Relaxed structures from a DFT study of an O vacancy holding one H in amorphous Ga-Zn oxide (Ga:Zn = 1:1)

They can include metastable forms and reference structures, such as a clean host or a free molecule. Learned potentials proposed many of the starting structures, and made any amorphous part.

A periodic cell (Ga36HO89Zn36, charge -1), relaxed in HSE06:
162
Lattice="12.6413 0 0 0 12.6413 0 0 0 12.6413" pbc="T T T"
O 11.218 1.365 0.048
O 7.969 12 0.122
Ga 10.423 2.929 0.314
O 5.636 9.788 0.364
Zn 8.901 7.788 0.525
O 3.945 2.635 0.555
O 11.465 4.437 0.638
O 8.931 5.617 0.946
Ga 4.215 10.914 0.866
Zn 12.331 0.127 0.973
O 6.426 4.405 1.137
Ga 11.551 9.27 1.067
Zn 7.641 0.953 1.242
O 2.367 7.594 1.284
O 11.099 11.149 1.281
Zn 2.664 1.227 1.408
O 10.879 7.557 1.507
O 9.092 2.755 1.628
Zn 7.269 10.838 1.556
O 1.402 12.346 1.592
Ga 5.341 3.018 1.691
Zn 6.306 8.262 1.658
O 8.081 9.057 1.849
Ga 10.897 5.787 1.902
O 5.543 11.723 2.039
Ga 8.079 4.401 2.079
O 0.353 9.356 2.377
O 3.285 10.24 2.409
O 1.505 2.556 2.507
Ga 1.553 10.818 2.529
O 6.616 1.962 2.58
O 0.021 5.685 2.692
O 8.513 12.153 2.72
Zn 0.903 7.425 2.775
Zn 3.521 8.304 2.775
Ga 10.309 11.748 2.884
O 11.384 0.593 3.104
O 3.712 1.044 3.114
Zn 10.2 2.115 3.105
Ga 0.636 4.037 3.143
O 9.858 4.923 3.208
O 5.346 7.924 3.225
O 4.466 3.627 3.313
O 7.218 4.927 3.641
Zn 8.973 9.005 3.573
Ga 4.855 12.361 3.57
Ga 2.895 2.564 3.809
O 10.473 10.237 3.843
O 11.812 3.183 4.043
O 2.413 7.324 4.135
Ga 7.107 1.821 4.317
O 1.046 11.259 4.291
O 2.039 4.193 4.408
Zn 12.243 9.918 4.397
Zn 7.739 11.531 4.426
O 8.934 1.809 4.545
Ga 5.668 4.406 4.5
O 9.621 7.489 4.502
O 7.332 9.711 4.482
Zn 12.59 1.299 4.58
Zn 8.402 6.017 4.67
O 6.286 0.199 4.818
Ga 10.691 4.459 4.781
Ga 6.101 8.449 4.843
Ga 2.918 5.721 4.902
O 4.026 11.595 5.049
O 12.58 8.21 5.143
O 1.959 1.35 5.253
O 4.67 5.623 5.421
Ga 2.264 12.114 5.361
O 6.398 3.017 5.492
O 11.527 5.773 5.719
O 7.107 7.075 5.731
Ga 10.919 7.646 5.757
O 9.097 11.778 5.76
Ga 9.697 0.865 5.952
O 9.245 4.406 6.015
Zn 1.639 8.011 5.998
O 11.478 1.033 6.131
O 4.982 8.596 6.275
O 2.064 6.015 6.54
Zn 5.213 12.457 6.455
O 10.841 9.447 6.809
Zn 3.743 9.947 6.837
Zn 7.762 3.169 6.91
Zn 5.346 6.781 7.01
Ga 9.311 10.494 7.029
O 2.338 11.382 7.025
Zn 2.587 2.006 7.115
Zn 0.23 5.771 7.095
H 2.437 8.835 7.086
O 8.719 1.546 7.337
O 9.827 7.003 7.281
Ga 8.086 7.562 7.258
O 3.632 3.594 7.394
Ga 10.152 5.199 7.476
O 7.932 9.344 7.574
O 4.328 0.987 7.747
Zn 12.29 0.857 7.902
Ga 2.977 5.153 7.941
O 5.144 11.033 7.948
O 11.742 4.448 8.039
O 0.165 7.456 8.091
O 1.024 2.256 8.16
Ga 11.866 9.004 8.313
O 6.615 3.558 8.429
O 6.976 6.603 8.357
Ga 1.142 11.719 8.45
O 4.179 6.363 8.543
O 9.285 11.532 8.528
Zn 4.889 2.763 8.649
Zn 6.386 9.748 8.749
Ga 9.184 0.68 8.899
O 9.17 4.592 8.911
Ga 0.475 3.672 9.068
O 0.442 10.123 9.127
Ga 4.309 12.295 9.073
Ga 7.368 5.029 9.152
O 1.648 5.078 9.207
O 10.84 1.489 9.268
Zn 10.433 3.354 9.747
O 10.699 8.853 9.717
O 2.628 11.968 9.711
Zn 0.971 6.918 9.773
Zn 9.369 10.24 10.031
O 5.303 8.528 10.077
O 8.046 1.06 10.224
Ga 4.12 7.131 10.202
O 4.192 2.587 10.478
O 7.413 10.149 10.494
O 5.333 12.616 10.537
O 12.228 3.515 10.663
Zn 11.575 0.665 10.887
O 2.443 7.562 10.856
Zn 12.266 10.591 10.859
O 10.581 11.588 10.895
O 7.241 4.777 10.991
Zn 7.147 12.154 11.005
Zn 7.535 2.663 11.149
O 12.278 6.491 11.162
O 9.446 6.873 11.276
Ga 11.001 7.883 11.271
O 9.428 3.487 11.506
Ga 6.346 8.972 11.511
Ga 2.304 11.9 11.537
Zn 3.348 3.84 11.627
O 4.329 5.787 11.558
O 0.523 12.274 11.57
Ga 8.903 5.267 11.749
Ga 4.793 1.365 11.764
Ga 0.014 4.837 11.88
O 12.565 9.076 12.108
O 1.762 4.664 12.335
O 2.885 10.334 12.279
Zn 6.06 5.656 12.37
Zn 1.828 8.772 12.357
O 10.034 9.22 12.377
O 6.437 1.831 12.499
O 6.825 7.472 12.538
Zn 9.692 11.218 12.542
O 3.631 0.087 12.618
Zn 2.689 6.303 12.598

A periodic cell (Ga36HO89Zn36, charge +1), relaxed in r2SCAN:
162
Lattice="12.6413 0 0 0 12.6413 0 0 0 12.6413" pbc="T T T"
O 11.39 1.445 0.027
Zn 2.777 6.303 0.044
O 7.961 12.051 0.191
Ga 10.456 2.945 0.344
O 5.614 9.768 0.338
O 3.9 2.632 0.52
Zn 8.874 7.829 0.549
O 11.485 4.45 0.711
Ga 4.251 10.938 0.849
O 8.933 5.649 0.947
O 6.404 4.432 1.132
Ga 11.549 9.303 1.147
O 1.289 12.278 1.16
Zn 12.169 0.311 1.329
Zn 7.649 0.99 1.258
Zn 2.614 1.262 1.333
O 2.447 7.636 1.327
O 11.057 11.175 1.341
O 10.848 7.593 1.516
O 9.082 2.74 1.606
Ga 5.346 2.99 1.616
Zn 7.249 10.858 1.59
Zn 6.282 8.287 1.668
Ga 10.873 5.825 1.933
O 8.067 9.088 1.902
Ga 8.051 4.402 2.063
O 5.526 11.71 2.071
O 0.393 9.388 2.399
Ga 1.514 10.925 2.418
O 1.418 2.514 2.47
O 3.288 10.422 2.495
O 6.615 1.974 2.556
O 0.014 5.753 2.691
Zn 0.964 7.444 2.791
Zn 3.544 8.43 2.833
O 8.448 12.123 2.791
Ga 10.224 11.709 2.966
O 11.287 0.623 3.102
O 3.505 0.897 3.079
Ga 0.634 4.079 3.068
Zn 10.102 2.186 3.163
O 9.841 4.904 3.21
O 4.45 3.508 3.288
O 5.371 8.064 3.311
O 7.202 4.881 3.648
Zn 8.999 8.967 3.602
Ga 4.589 12.163 3.565
Ga 2.846 2.537 3.791
O 10.505 10.193 3.882
O 11.805 3.197 3.99
O 2.46 7.391 4.138
O 0.928 11.47 4.16
Ga 6.978 1.713 4.3
O 2.043 4.265 4.305
Zn 12.307 9.931 4.389
Zn 7.594 11.462 4.428
Zn 12.597 1.378 4.484
O 8.822 1.777 4.545
Ga 5.637 4.326 4.471
O 9.676 7.421 4.465
Zn 8.432 5.954 4.638
O 7.469 9.625 4.709
O 6.111 0.09 4.763
Ga 10.729 4.478 4.772
Ga 2.915 5.763 4.904
Ga 6.199 8.368 4.951
O 1.878 1.509 5.19
O 0.018 8.275 5.243
O 3.776 11.575 5.204
O 4.686 5.584 5.411
Ga 2.057 12.25 5.396
O 6.336 2.935 5.497
O 11.607 5.776 5.693
Ga 10.973 7.625 5.707
O 9.002 11.758 5.737
O 7.197 6.964 5.775
Ga 9.607 0.827 5.921
O 11.42 1.033 6.022
O 9.307 4.372 6.027
Zn 1.84 8.295 5.955
Zn 5.136 12.439 6.434
O 5.228 8.53 6.541
O 2.147 6.104 6.575
Zn 3.666 9.716 6.675
Zn 7.765 3.163 6.833
O 10.758 9.41 6.778
Zn 0.318 5.801 7.049
Zn 5.462 6.566 7.039
Ga 9.226 10.47 7
O 1.632 12.467 7.19
Zn 2.505 1.798 7.257
O 9.959 6.963 7.333
Ga 8.199 7.49 7.295
O 8.746 1.566 7.351
O 3.482 3.462 7.409
Ga 10.259 5.129 7.483
Zn 12.045 1.581 7.661
O 7.984 9.261 7.703
O 4.408 0.941 7.813
O 5.039 10.934 7.827
O 11.885 4.266 7.894
Ga 3 5.102 7.923
H 1.33 9.71 7.977
O 0.148 7.398 8.189
Ga 11.764 8.885 8.219
O 6.615 3.572 8.352
O 7.054 6.569 8.391
Zn 6.109 9.359 8.356
O 1.008 2.047 8.54
O 0.618 10.13 8.518
O 9.412 11.534 8.493
Zn 4.897 2.757 8.599
O 4.272 6.221 8.574
Ga 9.176 0.669 8.899
O 9.255 4.569 8.925
Ga 1.35 11.853 8.862
Ga 7.427 4.973 9.15
Ga 4.543 12.217 9.088
Ga 0.53 3.678 9.177
O 1.7 5.065 9.247
O 10.856 1.499 9.252
Zn 10.417 3.334 9.836
Zn 1.007 6.876 9.835
O 10.963 9.094 9.848
O 2.918 11.745 9.787
O 5.344 8.489 10.021
Zn 9.323 10.26 10.003
Ga 4.154 7.086 10.191
O 8.128 1.071 10.292
O 4.187 2.596 10.439
O 7.504 10.176 10.605
O 0.61 12.136 10.639
O 5.458 12.639 10.573
O 12.19 3.607 10.713
O 2.484 7.588 10.839
Zn 11.527 0.694 10.909
O 7.269 4.767 10.991
Zn 12.048 10.528 10.991
O 10.516 11.672 10.97
Zn 7.237 12.121 11.032
Zn 7.551 2.667 11.204
O 9.473 6.901 11.205
O 12.331 6.546 11.263
Ga 11.026 7.886 11.344
Ga 6.385 8.99 11.463
O 9.437 3.499 11.555
Zn 3.355 3.862 11.585
O 4.345 5.781 11.58
Ga 2.294 11.85 11.589
Ga 4.798 1.385 11.727
Ga 8.923 5.304 11.747
Ga 0.037 4.875 11.972
O 12.608 9.139 12.182
O 1.798 4.698 12.37
Zn 6.091 5.683 12.362
Zn 1.847 8.71 12.375
O 10.055 9.237 12.398
O 2.839 10.313 12.373
O 6.401 1.895 12.538
O 6.854 7.496 12.548
O 3.633 0.089 12.579
Zn 9.632 11.196 12.607

A periodic cell (Ga36HO89Zn36, charge +1), relaxed in HSE06:
162
Lattice="12.6413 0 0 0 12.6413 0 0 0 12.6413" pbc="T T T"
O 11.402 1.452 0.029
Zn 2.773 6.297 0.016
O 7.967 12.052 0.202
Ga 10.457 2.946 0.34
O 5.607 9.763 0.348
O 3.911 2.624 0.526
Zn 8.88 7.837 0.541
O 11.479 4.452 0.699
O 8.932 5.638 0.946
Ga 4.229 10.912 0.868
O 6.404 4.423 1.125
Ga 11.55 9.301 1.146
O 1.284 12.278 1.222
Zn 12.168 0.313 1.34
Zn 7.639 0.999 1.253
Zn 2.606 1.246 1.332
O 2.441 7.617 1.313
O 11.054 11.169 1.355
O 10.851 7.585 1.492
O 9.09 2.745 1.608
Ga 5.338 2.998 1.629
Zn 7.239 10.864 1.593
Zn 6.294 8.29 1.674
Ga 10.868 5.822 1.923
O 8.072 9.092 1.897
Ga 8.048 4.4 2.053
O 5.498 11.693 2.081
O 0.373 9.377 2.412
Ga 1.502 10.908 2.441
O 1.424 2.535 2.457
O 3.257 10.37 2.469
O 6.605 1.974 2.558
O 0.004 5.742 2.685
Zn 0.968 7.427 2.756
Zn 3.54 8.406 2.833
O 8.444 12.118 2.8
Ga 10.218 11.713 2.967
O 11.278 0.623 3.11
O 3.528 0.932 3.071
Ga 0.631 4.078 3.072
Zn 10.101 2.189 3.172
O 9.847 4.91 3.209
O 4.45 3.525 3.289
O 5.367 8.034 3.307
O 7.202 4.885 3.632
Zn 8.989 8.979 3.613
Ga 4.623 12.226 3.575
Ga 2.839 2.549 3.776
O 10.488 10.214 3.904
O 11.803 3.204 3.995
O 2.442 7.373 4.13
O 0.936 11.445 4.183
Ga 6.989 1.731 4.298
O 2.042 4.266 4.299
Zn 12.288 9.928 4.397
Zn 7.604 11.469 4.448
Zn 12.583 1.384 4.504
Ga 5.641 4.339 4.463
O 9.67 7.427 4.468
O 8.824 1.766 4.551
Zn 8.432 5.949 4.635
O 7.431 9.63 4.675
O 6.126 0.114 4.766
Ga 10.736 4.494 4.767
Ga 2.909 5.758 4.904
Ga 6.189 8.361 4.943
O 1.873 1.507 5.171
O 3.787 11.613 5.179
O 12.634 8.292 5.286
O 4.678 5.581 5.406
Ga 2.064 12.254 5.389
O 6.352 2.957 5.484
O 11.601 5.78 5.703
Ga 10.956 7.624 5.716
O 7.196 6.967 5.763
O 8.984 11.759 5.778
Ga 9.602 0.821 5.929
Zn 1.828 8.286 5.941
O 11.408 1.032 6.035
O 9.313 4.373 6.015
Zn 5.138 12.438 6.431
O 5.233 8.523 6.539
O 2.14 6.09 6.57
Zn 3.676 9.707 6.692
Zn 7.761 3.155 6.845
O 10.737 9.405 6.806
Zn 5.456 6.566 7.035
Ga 9.224 10.472 7.033
Zn 0.31 5.81 7.063
O 1.645 12.479 7.181
Zn 2.501 1.806 7.254
O 9.943 6.955 7.323
Ga 8.189 7.49 7.283
O 8.752 1.562 7.36
O 3.481 3.466 7.426
Ga 10.252 5.128 7.471
Zn 12.016 1.613 7.671
O 7.975 9.255 7.693
O 4.421 0.943 7.812
O 5.063 10.941 7.821
O 11.868 4.258 7.894
Ga 2.997 5.106 7.921
H 1.325 9.709 7.927
O 0.14 7.398 8.204
Ga 11.768 8.885 8.221
O 6.62 3.575 8.364
O 7.051 6.56 8.376
Zn 6.109 9.354 8.356
O 0.997 2.063 8.524
O 0.623 10.13 8.473
O 9.404 11.531 8.522
Zn 4.897 2.759 8.607
O 4.259 6.23 8.572
Ga 1.366 11.833 8.834
Ga 9.173 0.667 8.908
O 9.252 4.572 8.914
Ga 7.432 4.978 9.148
Ga 4.565 12.222 9.077
Ga 0.526 3.685 9.17
O 1.683 5.072 9.223
O 10.845 1.501 9.265
O 2.94 11.71 9.741
Zn 10.417 3.346 9.835
Zn 1.01 6.874 9.844
O 10.986 9.094 9.858
O 5.353 8.485 10.03
Zn 9.341 10.257 10.034
Ga 4.161 7.085 10.191
O 8.114 1.067 10.284
O 4.191 2.586 10.447
O 7.517 10.173 10.634
O 0.643 12.121 10.612
O 5.448 12.626 10.58
O 12.191 3.618 10.704
O 2.496 7.584 10.842
Zn 11.548 0.692 10.91
O 7.283 4.777 10.986
Zn 12.064 10.528 10.996
O 10.538 11.675 10.987
Zn 7.231 12.122 11.045
Zn 7.551 2.667 11.199
O 9.496 6.895 11.219
O 12.342 6.548 11.277
Ga 11.04 7.887 11.354
Ga 6.385 8.993 11.474
Ga 2.344 11.834 11.526
O 9.438 3.501 11.556
Zn 3.369 3.851 11.603
O 4.355 5.779 11.573
Ga 4.798 1.381 11.733
Ga 8.93 5.305 11.75
Ga 0.037 4.873 11.97
O 12.615 9.142 12.194
O 2.849 10.316 12.349
O 1.796 4.69 12.355
Zn 6.101 5.685 12.358
Zn 1.857 8.716 12.38
O 10.068 9.242 12.392
O 6.404 1.888 12.527
O 6.859 7.499 12.547
O 3.611 0.094 12.56
Zn 9.642 11.204 12.618

A periodic cell (Ga36HO89Zn36, charge +1), relaxed in r2SCAN:
162
Lattice="12.6413 0 0 0 12.6413 0 0 0 12.6413" pbc="T T T"
Zn 2.759 6.317 0.001
O 11.306 1.451 0.142
O 7.893 11.864 0.12
Ga 10.463 3.001 0.407
O 5.643 9.716 0.37
O 3.917 2.652 0.541
Zn 8.943 7.757 0.543
O 11.54 4.496 0.656
Ga 4.298 10.949 0.782
O 8.98 5.66 0.942
Ga 11.612 9.3 1.033
O 6.453 4.413 1.124
O 2.47 7.682 1.246
O 1.349 12.3 1.156
Zn 12.213 0.29 1.314
Zn 7.366 0.671 1.292
O 11.095 11.16 1.304
Zn 2.668 1.272 1.367
O 10.987 7.593 1.518
Ga 5.401 2.972 1.599
Zn 7.273 10.65 1.558
O 9.14 2.861 1.689
Zn 6.33 8.112 1.683
Ga 10.981 5.834 1.931
O 8.112 8.927 1.921
O 5.621 11.754 2.003
Ga 8.098 4.432 2.063
O 0.441 9.391 2.331
O 3.361 10.431 2.421
Ga 1.574 10.907 2.36
O 6.622 1.91 2.549
O 1.48 2.496 2.533
O 0.099 5.721 2.731
Zn 1.008 7.443 2.698
O 8.459 12.021 2.724
Zn 3.595 8.442 2.768
Ga 10.254 11.68 2.924
O 11.308 0.6 3.094
O 3.525 0.871 3.139
Ga 0.702 4.055 3.139
Zn 10.126 2.156 3.168
O 4.518 3.502 3.285
O 9.962 4.997 3.253
O 5.385 7.96 3.297
Ga 4.693 12.163 3.523
O 7.266 4.902 3.643
Zn 9.07 8.907 3.621
Ga 2.929 2.55 3.812
O 10.534 10.189 3.878
O 11.872 3.183 4.049
O 2.488 7.42 4.051
O 0.973 11.45 4.082
Ga 7.011 1.699 4.295
Zn 12.341 9.857 4.307
O 2.125 4.257 4.362
Zn 7.614 11.4 4.382
Zn 12.598 1.316 4.499
O 8.846 1.706 4.53
Ga 5.703 4.342 4.466
O 9.761 7.418 4.572
O 7.466 9.563 4.619
Zn 8.514 5.939 4.675
O 6.168 0.069 4.761
Ga 10.829 4.51 4.796
Ga 2.984 5.829 4.84
Ga 6.223 8.298 4.94
O 3.874 11.526 5.126
Ga 2.17 12.218 5.237
O 1.93 1.46 5.266
O 0.027 8.232 5.256
O 4.723 5.563 5.416
O 6.385 2.934 5.481
O 8.954 11.701 5.742
O 7.23 6.91 5.788
Ga 9.614 0.739 5.894
Ga 10.979 7.69 5.879
Zn 1.856 8.411 5.927
O 11.436 0.888 5.999
O 9.346 4.345 5.983
O 11.644 5.692 5.968
Zn 5.172 12.366 6.425
O 2.257 6.24 6.503
O 5.248 8.48 6.503
Zn 3.746 9.656 6.689
Zn 7.823 3.135 6.816
O 10.798 9.456 6.801
Ga 9.22 10.436 7.018
Zn 2.575 1.828 7.147
Zn 0.445 6.128 7.104
Zn 5.47 6.579 7.072
O 1.697 11.966 7.068
H 1.758 10.992 7.176
O 8.861 1.57 7.347
Ga 8.195 7.44 7.333
O 9.952 6.917 7.391
O 3.435 3.472 7.513
Ga 10.307 5.064 7.453
Zn 11.707 1.77 7.605
O 4.349 0.931 7.73
O 7.97 9.222 7.653
Ga 2.97 5.154 7.844
O 11.686 3.758 7.923
O 5.033 10.919 7.869
O 0.316 7.753 8.17
O 6.635 3.537 8.313
Ga 11.929 9.277 8.26
O 0.985 1.693 8.437
O 7.033 6.538 8.431
O 9.259 11.507 8.51
Zn 4.922 2.746 8.604
O 4.255 6.166 8.597
Zn 6.254 9.507 8.576
O 1.369 5.111 8.831
Ga 9.152 0.639 8.925
O 9.27 4.565 8.914
O 0.125 10.8 8.901
Ga 1.111 12.386 8.996
Ga 0.535 3.483 9.066
Ga 7.444 4.928 9.143
Ga 4.411 12.225 9.061
O 10.814 1.43 9.334
O 10.85 9.015 9.749
Zn 10.446 3.316 9.818
Zn 0.967 6.975 9.803
O 2.754 12.036 9.779
Zn 9.321 10.227 10.013
O 5.305 8.468 10.056
Ga 4.159 7.051 10.194
O 8.054 1.038 10.282
O 4.205 2.577 10.434
O 7.406 10.088 10.45
O 5.41 12.59 10.52
O 12.297 3.51 10.663
O 2.479 7.529 10.828
Zn 12.14 10.622 10.797
O 0.599 12.483 10.932
Zn 11.433 0.706 11.035
O 7.286 4.697 10.989
O 10.487 11.638 10.961
Zn 7.194 12.048 10.957
O 12.282 6.519 11.149
O 9.442 6.884 11.199
Ga 10.991 7.893 11.226
Zn 7.601 2.618 11.272
Ga 6.369 8.929 11.485
O 9.483 3.483 11.559
Zn 3.418 3.845 11.62
O 4.358 5.749 11.578
Ga 4.816 1.345 11.693
Ga 8.935 5.278 11.737
Ga 2.25 11.966 11.653
Ga 0.052 4.861 11.869
O 12.634 9.199 12.053
O 1.816 4.715 12.252
Zn 6.106 5.629 12.334
Zn 1.874 8.778 12.293
O 2.888 10.368 12.268
O 10.066 9.191 12.383
O 6.854 7.437 12.537
O 3.694 0.101 12.624
O 6.392 1.83 12.556
Zn 9.649 11.167 12.599

A periodic cell (Ga36HO89Zn36, charge +1), relaxed in HSE06:
162
Lattice="12.6413 0 0 0 12.6413 0 0 0 12.6413" pbc="T T T"
O 11.318 1.461 0.145
O 7.894 11.851 0.129
Ga 10.464 3.003 0.404
O 5.641 9.716 0.382
O 3.927 2.641 0.544
Zn 8.96 7.757 0.536
O 11.537 4.497 0.646
Ga 4.284 10.938 0.795
O 8.98 5.65 0.939
Ga 11.614 9.3 1.026
O 6.454 4.398 1.112
O 2.464 7.666 1.229
O 1.345 12.296 1.182
Zn 12.212 0.294 1.327
Zn 7.34 0.654 1.296
O 11.095 11.157 1.321
Zn 2.663 1.261 1.366
O 10.996 7.581 1.48
Ga 5.397 2.973 1.607
Zn 7.265 10.642 1.566
O 9.159 2.874 1.7
Zn 6.35 8.1 1.685
Ga 10.984 5.831 1.924
O 8.121 8.919 1.909
Ga 8.093 4.428 2.048
O 5.603 11.749 2.013
O 0.427 9.383 2.333
O 3.338 10.396 2.398
Ga 1.566 10.894 2.365
O 1.487 2.514 2.523
O 6.614 1.907 2.554
O 0.099 5.711 2.72
Zn 1.017 7.428 2.667
O 8.456 12.014 2.731
Zn 3.591 8.423 2.756
Ga 10.25 11.685 2.928
O 11.303 0.601 3.104
O 3.543 0.9 3.132
Ga 0.703 4.056 3.142
Zn 10.127 2.163 3.185
O 4.523 3.513 3.282
O 9.978 5.015 3.259
O 5.375 7.914 3.272
Ga 4.721 12.217 3.534
O 7.269 4.906 3.623
Zn 9.053 8.924 3.63
Ga 2.928 2.564 3.796
O 10.518 10.207 3.895
O 2.475 7.411 4.043
O 11.876 3.195 4.06
O 0.984 11.426 4.089
Ga 7.021 1.712 4.294
Zn 12.326 9.852 4.299
O 2.131 4.262 4.351
Zn 7.623 11.409 4.404
Zn 12.586 1.327 4.523
O 8.848 1.689 4.537
Ga 5.712 4.353 4.453
O 9.757 7.436 4.574
O 7.408 9.572 4.553
Zn 8.521 5.94 4.665
O 6.179 0.089 4.769
Ga 10.841 4.529 4.798
Ga 2.987 5.83 4.837
Ga 6.202 8.285 4.91
O 3.882 11.563 5.107
Ga 2.172 12.214 5.232
O 1.928 1.453 5.255
O 0.009 8.246 5.288
O 4.721 5.556 5.404
O 6.404 2.955 5.468
O 7.231 6.92 5.762
O 8.944 11.695 5.778
Ga 9.607 0.73 5.905
Ga 10.959 7.703 5.889
Zn 1.854 8.43 5.903
O 11.421 0.89 6.013
O 9.355 4.347 5.975
O 11.638 5.699 5.983
Zn 5.171 12.358 6.429
O 2.262 6.223 6.497
O 5.223 8.457 6.455
Zn 3.762 9.649 6.722
Zn 7.822 3.128 6.827
O 10.787 9.456 6.83
Zn 2.573 1.828 7.142
Zn 0.454 6.168 7.086
Zn 5.453 6.588 7.063
Ga 9.221 10.437 7.053
O 1.696 11.965 7.06
H 1.751 10.995 7.167
Ga 8.172 7.442 7.31
O 8.857 1.558 7.356
Ga 10.3 5.07 7.446
O 9.928 6.918 7.378
O 3.428 3.469 7.526
Zn 11.694 1.774 7.617
O 7.955 9.222 7.635
O 4.35 0.926 7.73
Ga 2.963 5.148 7.843
O 11.674 3.758 7.927
O 5.055 10.919 7.884
O 0.314 7.758 8.188
O 6.641 3.532 8.326
Ga 11.936 9.277 8.269
O 0.978 1.693 8.436
O 7.025 6.525 8.404
O 9.24 11.502 8.541
Zn 4.918 2.746 8.61
O 4.239 6.169 8.593
Zn 6.299 9.553 8.646
O 1.368 5.103 8.826
Ga 9.147 0.637 8.936
O 9.269 4.574 8.906
O 0.122 10.808 8.894
Ga 1.115 12.383 8.989
Ga 0.527 3.487 9.057
Ga 7.447 4.931 9.137
Ga 4.419 12.231 9.059
O 10.801 1.432 9.344
Zn 10.447 3.326 9.814
Zn 0.974 6.957 9.806
O 10.867 9.017 9.762
O 2.76 12.028 9.759
Zn 9.337 10.225 10.048
O 5.311 8.46 10.073
Ga 4.164 7.046 10.19
O 8.043 1.038 10.279
O 4.208 2.566 10.442
O 7.403 10.081 10.463
O 5.401 12.582 10.526
O 12.297 3.517 10.654
O 2.489 7.523 10.825
Zn 12.142 10.625 10.794
O 0.619 12.478 10.924
Zn 11.454 0.711 11.038
O 7.3 4.707 10.98
O 10.497 11.647 10.978
Zn 7.187 12.056 10.974
O 12.294 6.517 11.158
O 9.467 6.88 11.216
Ga 11.01 7.892 11.237
Zn 7.601 2.618 11.275
Ga 6.361 8.925 11.504
O 9.483 3.486 11.561
Zn 3.424 3.835 11.631
O 4.364 5.742 11.568
Ga 2.273 11.959 11.624
Ga 4.814 1.34 11.7
Ga 8.941 5.279 11.738
Ga 0.053 4.855 11.867
O 12.639 9.202 12.055
O 1.813 4.704 12.243
Zn 6.111 5.625 12.324
Zn 1.883 8.779 12.284
O 2.896 10.37 12.252
O 10.075 9.201 12.374
O 6.855 7.433 12.533
O 3.686 0.096 12.618
O 6.395 1.815 12.552
Zn 2.759 6.306 12.618
Zn 9.661 11.18 12.615
